Relaxed structures from a DFT study of these cases:
- a 2-atom Ta cluster on bare TiC(100)
- a single Ta adatom on bare TiC(100)
- a 3-atom Ta cluster on bare TiC(100)
- a 4-atom Ta cluster on bare TiC(100)
- a 5-atom Ta cluster on bare TiC(100)
- a 6-atom Ta cluster on bare TiC(100)

They can include metastable forms and reference structures, such as a clean host or a free molecule. Learned potentials proposed many of the starting structures, and made any amorphous part.

A slab (C52Ta4Ti52, net moment 2.2 μB), relaxed in r2SCAN+rVV10 with the first 52 atoms held:
108
Lattice="11.0156 0 0 0 11.0156 0 0 0 25" pbc="T T F"
C 0 0 2
Ti 2.118 0.424 2
C 4.237 0.847 2
Ti 6.355 1.271 2
C 8.474 1.695 2
Ti 10.592 2.118 2
C 1.695 2.542 2
Ti 3.813 2.966 2
C 5.932 3.389 2
Ti 8.05 3.813 2
C 10.168 4.237 2
Ti 1.271 4.66 2
C 3.389 5.084 2
Ti 5.508 5.508 2
C 7.626 5.932 2
Ti 9.745 6.355 2
C 0.847 6.779 2
Ti 2.966 7.202 2
C 5.084 7.626 2
Ti 7.202 8.05 2
C 9.321 8.474 2
Ti 0.424 8.897 2
C 2.542 9.321 2
Ti 4.66 9.745 2
C 6.779 10.168 2
Ti 8.897 10.592 2
Ti 0 0 4.16
C 2.118 0.424 4.16
Ti 4.237 0.847 4.16
C 6.355 1.271 4.16
Ti 8.474 1.695 4.16
C 10.592 2.118 4.16
Ti 1.695 2.542 4.16
C 3.813 2.966 4.16
Ti 5.932 3.389 4.16
C 8.05 3.813 4.16
Ti 10.168 4.237 4.16
C 1.271 4.66 4.16
Ti 3.389 5.084 4.16
C 5.508 5.508 4.16
Ti 7.626 5.932 4.16
C 9.745 6.355 4.16
Ti 0.847 6.779 4.16
C 2.966 7.202 4.16
Ti 5.084 7.626 4.16
C 7.202 8.05 4.16
Ti 9.321 8.474 4.16
C 0.424 8.897 4.16
Ti 2.542 9.321 4.16
C 4.66 9.745 4.16
Ti 6.779 10.168 4.16
C 8.897 10.592 4.16
Ti 3.811 2.967 6.199
C 0.002 0.005 6.335
Ti 2.112 0.421 6.297
C 4.236 0.846 6.276
Ti 6.364 1.274 6.299
C 8.476 1.702 6.335
Ti 10.586 2.125 6.288
C 1.71 2.548 6.344
C 5.913 3.388 6.345
Ti 8.055 3.824 6.287
C 10.161 4.241 6.324
Ti 1.28 4.662 6.303
Ti 5.497 5.499 6.301
C 7.627 5.937 6.321
Ti 9.745 6.356 6.287
C 0.845 6.777 6.322
Ti 2.959 7.202 6.292
C 5.085 7.624 6.332
Ti 7.211 8.047 6.291
C 9.324 8.475 6.32
Ti 0.423 8.895 6.294
C 2.538 9.312 6.344
Ti 4.667 9.716 6.279
C 6.788 10.169 6.343
Ti 8.897 10.592 6.294
C 3.389 5.071 6.354
Ti 4.262 0.721 8.278
Ti 8.505 1.716 8.403
Ti 1.607 2.607 8.419
Ti 5.988 3.479 8.419
Ti 10.151 4.265 8.392
Ti 7.64 5.956 8.39
Ti 0.816 6.778 8.391
Ti 5.109 7.595 8.389
Ti 9.334 8.47 8.391
Ti 2.482 9.267 8.434
Ti 6.856 10.143 8.43
Ti 10.985 11.013 8.398
C 10.601 2.141 8.514
C 8.028 3.826 8.515
C 1.279 4.661 8.517
Ti 3.361 5.18 8.462
C 5.494 5.508 8.516
C 9.747 6.353 8.505
C 2.96 7.164 8.527
C 7.216 8.043 8.513
C 0.417 8.884 8.506
C 8.917 10.592 8.508
C 2.091 0.434 8.598
C 6.38 1.294 8.599
C 4.669 9.703 8.589
C 3.898 2.543 9.576
Ta 2.74 0.997 10.508
Ta 5.558 1.565 10.509
Ta 4.576 10.168 10.631
Ta 4.26 0.724 12.728

A slab (C52Ta4Ti52), relaxed in RPBE with the first 52 atoms held:
108
Lattice="11.0156 0 0 0 11.0156 0 0 0 25" pbc="T T F"
C 0 0 2
Ti 2.118 0.424 2
C 4.237 0.847 2
Ti 6.355 1.271 2
C 8.474 1.695 2
Ti 10.592 2.118 2
C 1.695 2.542 2
Ti 3.813 2.966 2
C 5.932 3.389 2
Ti 8.05 3.813 2
C 10.168 4.237 2
Ti 1.271 4.66 2
C 3.389 5.084 2
Ti 5.508 5.508 2
C 7.626 5.932 2
Ti 9.745 6.355 2
C 0.847 6.779 2
Ti 2.966 7.202 2
C 5.084 7.626 2
Ti 7.202 8.05 2
C 9.321 8.474 2
Ti 0.424 8.897 2
C 2.542 9.321 2
Ti 4.66 9.745 2
C 6.779 10.168 2
Ti 8.897 10.592 2
Ti 0 0 4.16
C 2.118 0.424 4.16
Ti 4.237 0.847 4.16
C 6.355 1.271 4.16
Ti 8.474 1.695 4.16
C 10.592 2.118 4.16
Ti 1.695 2.542 4.16
C 3.813 2.966 4.16
Ti 5.932 3.389 4.16
C 8.05 3.813 4.16
Ti 10.168 4.237 4.16
C 1.271 4.66 4.16
Ti 3.389 5.084 4.16
C 5.508 5.508 4.16
Ti 7.626 5.932 4.16
C 9.745 6.355 4.16
Ti 0.847 6.779 4.16
C 2.966 7.202 4.16
Ti 5.084 7.626 4.16
C 7.202 8.05 4.16
Ti 9.321 8.474 4.16
C 0.424 8.897 4.16
Ti 2.542 9.321 4.16
C 4.66 9.745 4.16
Ti 6.779 10.168 4.16
C 8.897 10.592 4.16
C 11.013 0.001 6.347
Ti 2.108 0.424 6.313
C 4.232 0.852 6.348
Ti 6.364 1.265 6.307
C 8.477 1.696 6.344
Ti 10.592 2.118 6.311
C 1.691 2.54 6.344
Ti 3.804 2.971 6.307
C 5.936 3.385 6.348
Ti 8.06 3.813 6.313
C 10.171 4.236 6.347
Ti 1.272 4.66 6.32
Ti 5.51 5.51 6.34
Ti 9.74 6.352 6.321
Ti 2.96 7.202 6.331
C 5.084 7.626 6.325
Ti 7.208 8.05 6.331
Ti 0.428 8.901 6.321
Ti 4.659 9.743 6.34
Ti 8.896 10.592 6.32
C 3.382 5.081 6.365
C 7.638 5.932 6.365
C 0.852 6.779 6.368
C 9.317 8.473 6.368
C 2.53 9.32 6.366
C 6.787 10.172 6.365
Ti 11.001 0.016 8.444
Ti 4.216 0.903 8.414
Ti 8.493 1.703 8.44
Ti 1.675 2.534 8.44
Ti 5.952 3.334 8.414
Ti 10.183 4.221 8.444
Ti 5.084 7.626 8.377
Ti 3.345 5.025 8.493
Ti 7.694 5.89 8.496
Ti 0.809 6.766 8.456
Ti 9.359 8.486 8.456
Ti 2.474 9.362 8.496
Ti 6.824 10.227 8.493
C 2.097 0.436 8.578
C 6.368 1.283 8.565
C 10.592 2.118 8.571
C 3.801 2.954 8.565
C 8.072 3.8 8.578
C 1.259 4.643 8.574
C 5.517 5.462 8.567
C 9.767 6.349 8.578
C 0.401 8.904 8.578
C 4.652 9.791 8.567
C 8.909 10.61 8.574
C 2.95 7.2 8.729
C 7.218 8.053 8.729
Ta 5.518 5.554 10.584
Ta 4.65 9.698 10.584
Ta 3.578 7.319 10.718
Ta 6.59 7.934 10.718

A slab (C52Ta4Ti52), relaxed in PBEsol with the first 52 atoms held:
108
Lattice="11.0156 0 0 0 11.0156 0 0 0 25" pbc="T T F"
C 0 0 2
Ti 2.118 0.424 2
C 4.237 0.847 2
Ti 6.355 1.271 2
C 8.474 1.695 2
Ti 10.592 2.118 2
C 1.695 2.542 2
Ti 3.813 2.966 2
C 5.932 3.389 2
Ti 8.05 3.813 2
C 10.168 4.237 2
Ti 1.271 4.66 2
C 3.389 5.084 2
Ti 5.508 5.508 2
C 7.626 5.932 2
Ti 9.745 6.355 2
C 0.847 6.779 2
Ti 2.966 7.202 2
C 5.084 7.626 2
Ti 7.202 8.05 2
C 9.321 8.474 2
Ti 0.424 8.897 2
C 2.542 9.321 2
Ti 4.66 9.745 2
C 6.779 10.168 2
Ti 8.897 10.592 2
Ti 0 0 4.16
C 2.118 0.424 4.16
Ti 4.237 0.847 4.16
C 6.355 1.271 4.16
Ti 8.474 1.695 4.16
C 10.592 2.118 4.16
Ti 1.695 2.542 4.16
C 3.813 2.966 4.16
Ti 5.932 3.389 4.16
C 8.05 3.813 4.16
Ti 10.168 4.237 4.16
C 1.271 4.66 4.16
Ti 3.389 5.084 4.16
C 5.508 5.508 4.16
Ti 7.626 5.932 4.16
C 9.745 6.355 4.16
Ti 0.847 6.779 4.16
C 2.966 7.202 4.16
Ti 5.084 7.626 4.16
C 7.202 8.05 4.16
Ti 9.321 8.474 4.16
C 0.424 8.897 4.16
Ti 2.542 9.321 4.16
C 4.66 9.745 4.16
Ti 6.779 10.168 4.16
C 8.897 10.592 4.16
C 11.013 0.001 6.294
Ti 2.108 0.425 6.268
C 4.232 0.852 6.297
Ti 6.364 1.266 6.264
C 8.477 1.696 6.292
Ti 10.592 2.118 6.266
C 1.691 2.54 6.292
Ti 3.804 2.97 6.264
C 5.936 3.384 6.297
Ti 8.061 3.812 6.268
C 10.171 4.236 6.294
Ti 1.272 4.659 6.274
C 3.381 5.079 6.31
Ti 5.51 5.507 6.282
C 7.64 5.931 6.31
Ti 9.741 6.351 6.275
C 0.851 6.779 6.313
Ti 2.958 7.201 6.285
C 5.084 7.626 6.258
Ti 7.211 8.051 6.286
C 9.318 8.473 6.313
Ti 0.427 8.901 6.275
C 2.529 9.322 6.31
Ti 4.658 9.745 6.282
C 6.787 10.173 6.309
Ti 8.897 10.593 6.274
Ti 4.217 0.901 8.329
Ti 8.492 1.703 8.348
Ti 1.676 2.534 8.348
Ti 5.951 3.335 8.329
Ti 5.084 7.626 8.267
Ti 11.001 0.015 8.35
Ti 10.182 4.222 8.35
Ti 3.346 5.027 8.396
C 5.516 5.465 8.442
Ti 7.692 5.892 8.398
Ti 0.81 6.767 8.363
Ti 9.358 8.485 8.363
Ti 2.476 9.361 8.398
C 4.652 9.787 8.442
Ti 6.822 10.225 8.396
C 2.096 0.436 8.47
C 6.368 1.284 8.461
C 10.592 2.118 8.464
C 3.8 2.953 8.461
C 8.072 3.8 8.47
C 1.26 4.643 8.469
C 9.766 6.349 8.472
C 0.402 8.903 8.472
C 8.908 10.609 8.469
C 2.953 7.2 8.592
C 7.216 8.052 8.592
Ta 5.513 5.569 10.428
Ta 4.656 9.683 10.428
Ta 3.601 7.324 10.55
Ta 6.568 7.928 10.551

A slab (C52Ta5Ti52, net moment 1.7 μB), relaxed in r2SCAN+rVV10 with the first 52 atoms held:
109
Lattice="11.0156 0 0 0 11.0156 0 0 0 25" pbc="T T F"
C 0 0 2
Ti 2.118 0.424 2
C 4.237 0.847 2
Ti 6.355 1.271 2
C 8.474 1.695 2
Ti 10.592 2.118 2
C 1.695 2.542 2
Ti 3.813 2.966 2
C 5.932 3.389 2
Ti 8.05 3.813 2
C 10.168 4.237 2
Ti 1.271 4.66 2
C 3.389 5.084 2
Ti 5.508 5.508 2
C 7.626 5.932 2
Ti 9.745 6.355 2
C 0.847 6.779 2
Ti 2.966 7.202 2
C 5.084 7.626 2
Ti 7.202 8.05 2
C 9.321 8.474 2
Ti 0.424 8.897 2
C 2.542 9.321 2
Ti 4.66 9.745 2
C 6.779 10.168 2
Ti 8.897 10.592 2
Ti 0 0 4.16
C 2.118 0.424 4.16
Ti 4.237 0.847 4.16
C 6.355 1.271 4.16
Ti 8.474 1.695 4.16
C 10.592 2.118 4.16
Ti 1.695 2.542 4.16
C 3.813 2.966 4.16
Ti 5.932 3.389 4.16
C 8.05 3.813 4.16
Ti 10.168 4.237 4.16
C 1.271 4.66 4.16
Ti 3.389 5.084 4.16
C 5.508 5.508 4.16
Ti 7.626 5.932 4.16
C 9.745 6.355 4.16
Ti 0.847 6.779 4.16
C 2.966 7.202 4.16
Ti 5.084 7.626 4.16
C 7.202 8.05 4.16
Ti 9.321 8.474 4.16
C 0.424 8.897 4.16
Ti 2.542 9.321 4.16
C 4.66 9.745 4.16
Ti 6.779 10.168 4.16
C 8.897 10.592 4.16
C 0 0 6.326
Ti 2.115 0.415 6.282
C 4.236 0.849 6.321
Ti 6.372 1.279 6.292
Ti 10.597 2.104 6.282
C 1.705 2.532 6.315
Ti 3.806 2.96 6.272
C 5.947 3.384 6.342
Ti 8.059 3.819 6.25
C 10.159 4.243 6.341
Ti 1.283 4.664 6.29
C 3.376 5.079 6.336
Ti 5.482 5.5 6.289
C 7.641 5.933 6.269
Ti 9.74 6.352 6.255
Ti 2.957 7.207 6.307
C 5.072 7.635 6.283
Ti 7.202 8.082 6.283
Ti 0.423 8.886 6.311
C 2.528 9.314 6.342
Ti 4.651 9.748 6.295
C 6.789 10.182 6.334
Ti 8.903 10.597 6.29
C 8.48 1.71 6.352
C 0.833 6.773 6.375
C 9.321 8.47 6.368
Ti 7.522 6.028 8.272
Ti 5.046 7.634 8.311
Ti 0.011 0.01 8.394
Ti 4.229 0.885 8.365
Ti 8.509 1.679 8.438
Ti 1.717 2.508 8.378
Ti 5.904 3.329 8.404
Ti 10.297 4.145 8.387
Ti 3.354 5.027 8.423
Ti 9.354 8.54 8.449
Ti 2.48 9.345 8.442
Ti 6.82 10.237 8.419
C 2.11 0.421 8.522
C 6.371 1.285 8.502
C 10.62 2.109 8.494
C 3.831 2.951 8.505
C 1.281 4.626 8.496
C 5.511 5.468 8.469
Ti 0.842 6.764 8.464
C 0.401 8.894 8.517
C 4.658 9.785 8.503
C 8.915 10.609 8.529
C 7.188 8.079 8.573
C 2.935 7.173 8.682
C 8.117 3.85 8.944
C 9.707 6.281 8.972
Ta 8.607 5.221 10.36
Ta 5.71 5.565 10.507
Ta 4.674 9.639 10.486
Ta 6.769 7.838 10.592
Ta 3.75 7.333 10.665

A slab (C52Ta5Ti52, net moment 0.7 μB), relaxed in r2SCAN+rVV10 with the first 52 atoms held:
109
Lattice="11.0156 0 0 0 11.0156 0 0 0 25" pbc="T T F"
C 0 0 2
Ti 2.118 0.424 2
C 4.237 0.847 2
Ti 6.355 1.271 2
C 8.474 1.695 2
Ti 10.592 2.118 2
C 1.695 2.542 2
Ti 3.813 2.966 2
C 5.932 3.389 2
Ti 8.05 3.813 2
C 10.168 4.237 2
Ti 1.271 4.66 2
C 3.389 5.084 2
Ti 5.508 5.508 2
C 7.626 5.932 2
Ti 9.745 6.355 2
C 0.847 6.779 2
Ti 2.966 7.202 2
C 5.084 7.626 2
Ti 7.202 8.05 2
C 9.321 8.474 2
Ti 0.424 8.897 2
C 2.542 9.321 2
Ti 4.66 9.745 2
C 6.779 10.168 2
Ti 8.897 10.592 2
Ti 0 0 4.16
C 2.118 0.424 4.16
Ti 4.237 0.847 4.16
C 6.355 1.271 4.16
Ti 8.474 1.695 4.16
C 10.592 2.118 4.16
Ti 1.695 2.542 4.16
C 3.813 2.966 4.16
Ti 5.932 3.389 4.16
C 8.05 3.813 4.16
Ti 10.168 4.237 4.16
C 1.271 4.66 4.16
Ti 3.389 5.084 4.16
C 5.508 5.508 4.16
Ti 7.626 5.932 4.16
C 9.745 6.355 4.16
Ti 0.847 6.779 4.16
C 2.966 7.202 4.16
Ti 5.084 7.626 4.16
C 7.202 8.05 4.16
Ti 9.321 8.474 4.16
C 0.424 8.897 4.16
Ti 2.542 9.321 4.16
C 4.66 9.745 4.16
Ti 6.779 10.168 4.16
C 8.897 10.592 4.16
Ti 2.117 0.414 6.287
C 4.236 0.84 6.336
Ti 6.356 1.269 6.302
C 8.477 1.69 6.335
Ti 10.588 2.111 6.282
C 1.692 2.539 6.319
Ti 3.813 2.964 6.309
C 5.932 3.389 6.311
Ti 8.05 3.815 6.309
C 10.171 4.24 6.319
Ti 1.275 4.667 6.282
C 3.386 5.088 6.335
Ti 5.507 5.51 6.302
C 7.627 5.939 6.336
Ti 9.746 6.364 6.287
C 0.846 6.782 6.317
Ti 2.963 7.202 6.291
C 5.084 7.622 6.331
Ti 7.206 8.047 6.291
C 9.323 8.476 6.318
Ti 0.424 8.897 6.287
C 2.54 9.319 6.318
Ti 4.657 9.747 6.291
C 6.779 10.172 6.331
Ti 8.9 10.592 6.291
C 0.002 11.013 6.317
Ti 4.194 0.785 8.428
Ti 8.532 1.654 8.426
Ti 1.645 2.525 8.364
Ti 5.931 3.389 8.377
Ti 10.218 4.254 8.364
Ti 3.331 5.125 8.426
Ti 7.669 5.994 8.428
Ti 0.839 6.796 8.392
Ti 5.074 7.658 8.391
Ti 9.334 8.487 8.393
Ti 2.529 9.307 8.393
Ti 6.789 10.136 8.391
Ti 0.008 10.999 8.392
C 2.104 0.404 8.508
C 10.605 2.108 8.5
C 1.258 4.671 8.5
C 9.759 6.374 8.508
C 2.949 7.213 8.503
C 7.212 8.069 8.502
C 0.424 8.897 8.498
C 4.651 9.726 8.502
C 8.914 10.581 8.503
C 6.361 1.24 8.592
C 3.747 2.952 8.55
C 8.116 3.827 8.55
C 5.502 5.539 8.592
Ta 6.247 1.817 10.627
Ta 3.933 2.986 10.602
Ta 7.93 3.793 10.602
Ta 5.616 4.962 10.626
Ta 5.932 3.389 12.673

A slab (C52Ta5Ti52), relaxed in r2SCAN+rVV10 with the first 52 atoms held:
109
Lattice="11.0156 0 0 0 11.0156 0 0 0 25" pbc="T T F"
C 0 0 2
Ti 2.118 0.424 2
C 4.237 0.847 2
Ti 6.355 1.271 2
C 8.474 1.695 2
Ti 10.592 2.118 2
C 1.695 2.542 2
Ti 3.813 2.966 2
C 5.932 3.389 2
Ti 8.05 3.813 2
C 10.168 4.237 2
Ti 1.271 4.66 2
C 3.389 5.084 2
Ti 5.508 5.508 2
C 7.626 5.932 2
Ti 9.745 6.355 2
C 0.847 6.779 2
Ti 2.966 7.202 2
C 5.084 7.626 2
Ti 7.202 8.05 2
C 9.321 8.474 2
Ti 0.424 8.897 2
C 2.542 9.321 2
Ti 4.66 9.745 2
C 6.779 10.168 2
Ti 8.897 10.592 2
Ti 0 0 4.16
C 2.118 0.424 4.16
Ti 4.237 0.847 4.16
C 6.355 1.271 4.16
Ti 8.474 1.695 4.16
C 10.592 2.118 4.16
Ti 1.695 2.542 4.16
C 3.813 2.966 4.16
Ti 5.932 3.389 4.16
C 8.05 3.813 4.16
Ti 10.168 4.237 4.16
C 1.271 4.66 4.16
Ti 3.389 5.084 4.16
C 5.508 5.508 4.16
Ti 7.626 5.932 4.16
C 9.745 6.355 4.16
Ti 0.847 6.779 4.16
C 2.966 7.202 4.16
Ti 5.084 7.626 4.16
C 7.202 8.05 4.16
Ti 9.321 8.474 4.16
C 0.424 8.897 4.16
Ti 2.542 9.321 4.16
C 4.66 9.745 4.16
Ti 6.779 10.168 4.16
C 8.897 10.592 4.16
Ti 2.961 7.202 6.195
Ti 2.106 0.444 6.274
C 4.238 0.847 6.326
Ti 6.362 1.264 6.287
C 8.475 1.694 6.326
Ti 10.592 2.129 6.295
C 1.688 2.551 6.336
Ti 3.816 2.947 6.271
C 5.938 3.385 6.33
Ti 8.048 3.807 6.29
C 10.174 4.232 6.343
Ti 1.278 4.662 6.284
C 3.381 5.09 6.316
Ti 5.509 5.503 6.297
C 7.624 5.926 6.345
Ti 9.723 6.346 6.283
C 0.857 6.782 6.328
C 5.081 7.623 6.285
Ti 7.21 8.054 6.288
Ti 0.435 8.9 6.282
C 2.536 9.315 6.318
Ti 4.659 9.751 6.301
C 6.778 10.172 6.349
Ti 8.904 10.595 6.3
C 11.013 11.011 6.344
C 9.326 8.48 6.355
Ti 5.187 7.648 8.308
Ti 10.989 0.044 8.42
Ti 4.244 0.887 8.39
Ti 8.482 1.697 8.394
Ti 1.677 2.521 8.415
Ti 5.964 3.335 8.393
Ti 10.136 4.201 8.42
Ti 3.435 4.89 8.384
Ti 7.651 5.86 8.431
Ti 0.671 6.738 8.386
Ti 9.333 8.496 8.414
Ti 2.505 9.522 8.389
Ti 6.798 10.246 8.436
C 2.107 0.475 8.502
C 6.355 1.277 8.511
C 10.593 2.118 8.524
C 3.822 2.926 8.488
C 8.059 3.805 8.516
C 9.714 6.339 8.495
C 8.899 10.603 8.526
C 5.434 5.496 8.612
C 7.217 8.052 8.585
C 4.594 9.719 8.615
C 0.462 8.851 8.741
C 1.299 4.734 8.755
Ta 2.071 5.669 10.581
Ta 4.995 6.133 10.611
Ta 6.894 7.98 10.569
Ta 1.564 8.259 10.561
Ta 4.425 8.954 10.612
C 3.318 7.26 11.083

A slab (C52Ta5Ti52, net moment 0.4 μB), relaxed in RPBE with the first 52 atoms held:
109
Lattice="11.0156 0 0 0 11.0156 0 0 0 25" pbc="T T F"
C 0 0 2
Ti 2.118 0.424 2
C 4.237 0.847 2
Ti 6.355 1.271 2
C 8.474 1.695 2
Ti 10.592 2.118 2
C 1.695 2.542 2
Ti 3.813 2.966 2
C 5.932 3.389 2
Ti 8.05 3.813 2
C 10.168 4.237 2
Ti 1.271 4.66 2
C 3.389 5.084 2
Ti 5.508 5.508 2
C 7.626 5.932 2
Ti 9.745 6.355 2
C 0.847 6.779 2
Ti 2.966 7.202 2
C 5.084 7.626 2
Ti 7.202 8.05 2
C 9.321 8.474 2
Ti 0.424 8.897 2
C 2.542 9.321 2
Ti 4.66 9.745 2
C 6.779 10.168 2
Ti 8.897 10.592 2
Ti 0 0 4.16
C 2.118 0.424 4.16
Ti 4.237 0.847 4.16
C 6.355 1.271 4.16
Ti 8.474 1.695 4.16
C 10.592 2.118 4.16
Ti 1.695 2.542 4.16
C 3.813 2.966 4.16
Ti 5.932 3.389 4.16
C 8.05 3.813 4.16
Ti 10.168 4.237 4.16
C 1.271 4.66 4.16
Ti 3.389 5.084 4.16
C 5.508 5.508 4.16
Ti 7.626 5.932 4.16
C 9.745 6.355 4.16
Ti 0.847 6.779 4.16
C 2.966 7.202 4.16
Ti 5.084 7.626 4.16
C 7.202 8.05 4.16
Ti 9.321 8.474 4.16
C 0.424 8.897 4.16
Ti 2.542 9.321 4.16
C 4.66 9.745 4.16
Ti 6.779 10.168 4.16
C 8.897 10.592 4.16
Ti 2.114 0.417 6.308
C 4.236 0.848 6.348
Ti 6.372 1.278 6.32
Ti 10.594 2.107 6.311
C 1.703 2.534 6.341
Ti 3.806 2.962 6.298
Ti 8.059 3.819 6.255
Ti 1.28 4.665 6.32
Ti 5.489 5.5 6.325
C 7.642 5.932 6.303
Ti 9.739 6.352 6.272
Ti 2.959 7.206 6.333
C 5.074 7.632 6.319
Ti 7.203 8.076 6.315
Ti 0.424 8.886 6.34
Ti 4.653 9.745 6.327
Ti 8.902 10.596 6.318
C 0 0 6.353
C 8.479 1.711 6.38
C 5.948 3.384 6.37
C 10.157 4.244 6.374
C 3.377 5.079 6.367
C 0.834 6.773 6.404
C 9.321 8.47 6.399
C 2.53 9.313 6.372
C 6.789 10.179 6.364
Ti 7.547 6.014 8.343
Ti 0.013 0.011 8.444
Ti 4.226 0.885 8.412
Ti 1.713 2.512 8.427
Ti 10.285 4.152 8.448
Ti 5.051 7.626 8.378
Ti 8.507 1.677 8.497
Ti 5.901 3.322 8.459
Ti 3.354 5.027 8.479
C 5.521 5.464 8.533
Ti 0.84 6.765 8.524
Ti 9.358 8.542 8.509
Ti 2.485 9.346 8.499
Ti 6.818 10.233 8.475
C 2.109 0.423 8.591
C 6.371 1.283 8.568
C 10.614 2.114 8.563
C 3.83 2.951 8.578
C 1.274 4.625 8.562
C 0.403 8.9 8.582
C 4.659 9.784 8.57
C 8.916 10.613 8.601
C 7.191 8.072 8.654
C 2.935 7.172 8.777
C 8.115 3.854 9.149
C 9.735 6.291 9.095
Ta 8.625 5.283 10.507
Ta 5.709 5.522 10.591
Ta 4.676 9.652 10.576
Ta 6.776 7.831 10.695
Ta 3.734 7.328 10.778

A slab (C52Ta5Ti52), relaxed in PBEsol with the first 52 atoms held:
109
Lattice="11.0156 0 0 0 11.0156 0 0 0 25" pbc="T T F"
C 0 0 2
Ti 2.118 0.424 2
C 4.237 0.847 2
Ti 6.355 1.271 2
C 8.474 1.695 2
Ti 10.592 2.118 2
C 1.695 2.542 2
Ti 3.813 2.966 2
C 5.932 3.389 2
Ti 8.05 3.813 2
C 10.168 4.237 2
Ti 1.271 4.66 2
C 3.389 5.084 2
Ti 5.508 5.508 2
C 7.626 5.932 2
Ti 9.745 6.355 2
C 0.847 6.779 2
Ti 2.966 7.202 2
C 5.084 7.626 2
Ti 7.202 8.05 2
C 9.321 8.474 2
Ti 0.424 8.897 2
C 2.542 9.321 2
Ti 4.66 9.745 2
C 6.779 10.168 2
Ti 8.897 10.592 2
Ti 0 0 4.16
C 2.118 0.424 4.16
Ti 4.237 0.847 4.16
C 6.355 1.271 4.16
Ti 8.474 1.695 4.16
C 10.592 2.118 4.16
Ti 1.695 2.542 4.16
C 3.813 2.966 4.16
Ti 5.932 3.389 4.16
C 8.05 3.813 4.16
Ti 10.168 4.237 4.16
C 1.271 4.66 4.16
Ti 3.389 5.084 4.16
C 5.508 5.508 4.16
Ti 7.626 5.932 4.16
C 9.745 6.355 4.16
Ti 0.847 6.779 4.16
C 2.966 7.202 4.16
Ti 5.084 7.626 4.16
C 7.202 8.05 4.16
Ti 9.321 8.474 4.16
C 0.424 8.897 4.16
Ti 2.542 9.321 4.16
C 4.66 9.745 4.16
Ti 6.779 10.168 4.16
C 8.897 10.592 4.16
Ti 8.059 3.821 6.246
C 7.638 5.935 6.232
Ti 9.739 6.351 6.25
Ti 2.115 0.416 6.265
C 4.237 0.849 6.297
Ti 6.371 1.28 6.273
C 8.48 1.708 6.323
Ti 10.598 2.103 6.263
C 1.704 2.533 6.29
Ti 3.806 2.961 6.256
C 5.945 3.384 6.316
C 10.163 4.241 6.312
Ti 1.283 4.663 6.27
C 3.377 5.077 6.312
Ti 5.482 5.5 6.268
C 0.835 6.773 6.346
Ti 2.958 7.206 6.292
C 5.074 7.635 6.253
Ti 7.202 8.083 6.264
C 9.321 8.471 6.34
Ti 0.424 8.886 6.29
C 2.529 9.315 6.317
Ti 4.652 9.748 6.273
C 6.789 10.184 6.308
Ti 8.903 10.597 6.271
C 0.001 11.014 6.3
Ti 7.526 6.027 8.226
Ti 4.229 0.886 8.329
Ti 1.714 2.511 8.338
Ti 10.292 4.148 8.341
Ti 5.051 7.629 8.271
Ti 0.012 0.007 8.352
Ti 8.508 1.678 8.39
Ti 5.903 3.332 8.367
Ti 3.356 5.028 8.386
C 5.509 5.472 8.42
Ti 0.842 6.763 8.419
Ti 9.352 8.537 8.407
Ti 2.486 9.345 8.4
C 4.661 9.781 8.448
Ti 6.818 10.235 8.379
C 2.11 0.421 8.482
C 6.371 1.284 8.466
C 10.62 2.107 8.458
C 3.828 2.95 8.47
C 1.282 4.625 8.459
C 7.185 8.081 8.527
C 0.402 8.896 8.479
C 8.916 10.61 8.487
C 2.936 7.174 8.637
C 8.114 3.856 8.868
C 9.705 6.279 8.899
Ta 8.594 5.229 10.291
Ta 5.718 5.55 10.446
Ta 4.691 9.63 10.423
Ta 6.773 7.836 10.536
Ta 3.765 7.321 10.6
